Relaxed crystal structures

VSb2 (I4/mcm), relaxed in LDA:
{"group": "I4/mcm", "cell": {"a": 6.459, "c": 5.48}, "sites": [["V", "4a", 0, 0, 0.25], ["Sb", "8h", 0.1575, 0.6575, 0]]}

V3Sb (Pm-3n), relaxed in LDA:
{"group": "Pm-3n", "cell": {"a": 4.826}, "sites": [["Sb", "2a", 0, 0, 0], ["V", "6c", 0.25, 0, 0.5]]}

V6GaSb (Pm-3), relaxed in r2SCAN:
{"group": "Pm-3", "cell": {"a": 4.839}, "sites": [["Ga", "1a", 0, 0, 0], ["Sb", "1b", 0.5, 0.5, 0.5], ["V", "6f", 0.2423, 0, 0.5]]}
